Relaxed crystal structures

AuGaCl5 (C2), relaxed in r2SCAN+D4:
{"group": "C2", "cell": {"a": 10.531, "b": 7.261, "c": 11.775, "beta": 116.3}, "sites": [["Au", "4c", -0.0321, 0, 0.0921], ["Ga", "4c", 0.0447, 0.2759, 0.3428], ["Cl", "4c", -0.1717, -0.2457, -0.0009], ["Cl", "4c", 0.1065, 0.2635, 0.1765], ["Cl", "4c", -0.0846, 0.0123, 0.275], ["Cl", "4c", -0.078, 0.516, 0.316], ["Cl", "4c", 0.2223, 0.2183, 0.5177]]}

AuGaCl5 (C222), no spin, relaxed in r2SCAN+D4:
{"group": "C222", "cell": {"a": 16.011, "b": 11.505, "c": 5.067}, "sites": [["Au", "4e", 0.0817, 0, 0], ["Cl", "4e", 0.2285, 0, 0], ["Ga", "4g", 0, 0.2973, 0], ["Cl", "8l", 0.0775, 0.1672, 0.2521], ["Cl", "8l", -0.0855, 0.3796, 0.2554]]}

AuSbCl7 (C2), relaxed in r2SCAN+D4:
{"group": "C2", "cell": {"a": 11.446, "b": 6.82, "c": 13.796, "beta": 80.18}, "sites": [["Au", "4c", -0.0739, 0, 0.0799], ["Sb", "4c", -0.1286, 0.2942, 0.308], ["Cl", "4c", -0.1664, -0.2348, 0.0045], ["Cl", "4c", 0.0256, 0.2541, 0.1436], ["Cl", "4c", -0.209, -0.0138, 0.2355], ["Cl", "4c", -0.2409, 0.4659, 0.2102], ["Cl", "4c", -0.003, 0.0849, 0.3759], ["Cl", "4c", -0.0262, 0.5734, 0.3421], ["Cl", "4c", -0.2774, 0.2831, 0.445]]}

AuTaCl7 (C2), no spin, relaxed in r2SCAN+D4:
{"group": "C2", "cell": {"a": 11.433, "b": 6.873, "c": 13.219, "beta": 84.99}, "sites": [["Au", "4c", -0.0778, 0, 0.0742], ["Ta", "4c", -0.1154, 0.2639, 0.318], ["Cl", "4c", -0.1666, -0.2423, -0.0063], ["Cl", "4c", 0.0189, 0.2545, 0.1485], ["Cl", "4c", -0.2246, 0.0167, 0.2198], ["Cl", "4c", -0.2212, 0.4916, 0.2377], ["Cl", "4c", -0.0071, -0.0018, 0.3634], ["Cl", "4c", 0.0142, 0.4835, 0.3701], ["Cl", "4c", -0.2441, 0.2458, 0.4577]]}

AuTaCl7 (C2), relaxed in r2SCAN+D4:
{"group": "C2", "cell": {"a": 11.435, "b": 6.874, "c": 13.211, "beta": 84.91}, "sites": [["Au", "4c", -0.0781, 0, 0.0742], ["Ta", "4c", -0.1164, 0.2642, 0.3179], ["Cl", "4c", -0.1664, -0.2428, -0.0063], ["Cl", "4c", 0.0182, 0.255, 0.1484], ["Cl", "4c", -0.2252, 0.0166, 0.2198], ["Cl", "4c", -0.2223, 0.4916, 0.2377], ["Cl", "4c", -0.0081, -0.0012, 0.3634], ["Cl", "4c", 0.013, 0.4841, 0.37], ["Cl", "4c", -0.2453, 0.2457, 0.4578]]}

AuCl2 (C2/c), no spin, relaxed in r2SCAN+D4:
{"group": "C2/c", "cell": {"a": 11.124, "b": 5.949, "c": 10.491, "beta": 107.83}, "sites": [["Au", "8f", -0.0344, -0.1622, 0.3551], ["Cl", "8f", -0.1638, -0.4552, 0.2701], ["Cl", "8f", 0.1004, 0.1369, 0.4424]]}

AuTaCl7 (P1), no spin, relaxed in r2SCAN+D4:
{"group": "P1", "cell": {"a": 6.741, "b": 6.39, "c": 13.414, "alpha": 81.25, "beta": 83.83, "gamma": 61.53}, "sites": [["Au", "1a", -0.0781, -0.0781, 0.0742], ["Au", "1a", 0.0522, 0.105, -0.0833], ["Ta", "1a", -0.4176, 0.1544, 0.3071], ["Ta", "1a", -0.1622, 0.3892, -0.332], ["Cl", "1a", 0.0686, -0.4131, -0.0042], ["Cl", "1a", 0.394, -0.0684, -0.0132], ["Cl", "1a", -0.2484, 0.2871, 0.1417], ["Cl", "1a", -0.2975, 0.2596, -0.1556], ["Cl", "1a", -0.1789, -0.2437, 0.2375], ["Cl", "1a", 0.1563, 0.3225, -0.2263], ["Cl", "1a", -0.6938, 0.1863, 0.2108], ["Cl", "1a", -0.3531, 0.7649, -0.2796], ["Cl", "1a", -0.0906, 0.0832, 0.3793], ["Cl", "1a", 0.0487, -0.0181, -0.3442], ["Cl", "1a", -0.5993, 0.548, 0.3299], ["Cl", "1a", -0.4681, 0.4144, -0.3992], ["Cl", "1a", -0.5323, -0.0116, 0.4471], ["Cl", "1a", -0.0013, 0.5035, -0.4712]]}

AuTaCl7 (P1), relaxed in r2SCAN+D4:
{"group": "P1", "cell": {"a": 6.74, "b": 6.391, "c": 13.412, "alpha": 81.25, "beta": 83.85, "gamma": 61.53}, "sites": [["Au", "1a", -0.0781, -0.0781, 0.0742], ["Au", "1a", 0.0522, 0.105, -0.0833], ["Ta", "1a", -0.4176, 0.1543, 0.3071], ["Ta", "1a", -0.1622, 0.3893, -0.332], ["Cl", "1a", 0.0685, -0.413, -0.0042], ["Cl", "1a", 0.3942, -0.0685, -0.0132], ["Cl", "1a", -0.2484, 0.287, 0.1417], ["Cl", "1a", -0.2976, 0.2598, -0.1556], ["Cl", "1a", -0.179, -0.2437, 0.2375], ["Cl", "1a", 0.1563, 0.3225, -0.2263], ["Cl", "1a", -0.6938, 0.1863, 0.2108], ["Cl", "1a", -0.353, 0.7648, -0.2796], ["Cl", "1a", -0.0905, 0.0831, 0.3793], ["Cl", "1a", 0.0485, -0.018, -0.3441], ["Cl", "1a", -0.5992, 0.5479, 0.3299], ["Cl", "1a", -0.4683, 0.4145, -0.3992], ["Cl", "1a", -0.5324, -0.0116, 0.4471], ["Cl", "1a", -0.0014, 0.5035, -0.4712]]}

AuTaCl7 (P1), relaxed in r2SCAN:
{"group": "P1", "cell": {"a": 6.941, "b": 6.578, "c": 13.659, "alpha": 80.72, "beta": 82.48, "gamma": 61.15}, "sites": [["Au", "1a", -0.0781, -0.0781, 0.0742], ["Au", "1a", 0.0432, 0.1032, -0.0836], ["Ta", "1a", -0.4011, 0.1423, 0.3077], ["Ta", "1a", -0.1588, 0.3735, -0.3304], ["Cl", "1a", 0.0525, -0.4002, -0.005], ["Cl", "1a", 0.3686, -0.0497, -0.0125], ["Cl", "1a", -0.2261, 0.2707, 0.1458], ["Cl", "1a", -0.2918, 0.2441, -0.1559], ["Cl", "1a", -0.1728, -0.2443, 0.2359], ["Cl", "1a", 0.1484, 0.3086, -0.2273], ["Cl", "1a", -0.6699, 0.191, 0.2107], ["Cl", "1a", -0.3468, 0.7405, -0.2786], ["Cl", "1a", -0.0806, 0.0598, 0.3775], ["Cl", "1a", 0.0477, -0.0232, -0.3438], ["Cl", "1a", -0.5736, 0.5227, 0.3361], ["Cl", "1a", -0.457, 0.4003, -0.3941], ["Cl", "1a", -0.5199, -0.0235, 0.4434], ["Cl", "1a", 0.0027, 0.4838, -0.468]]}
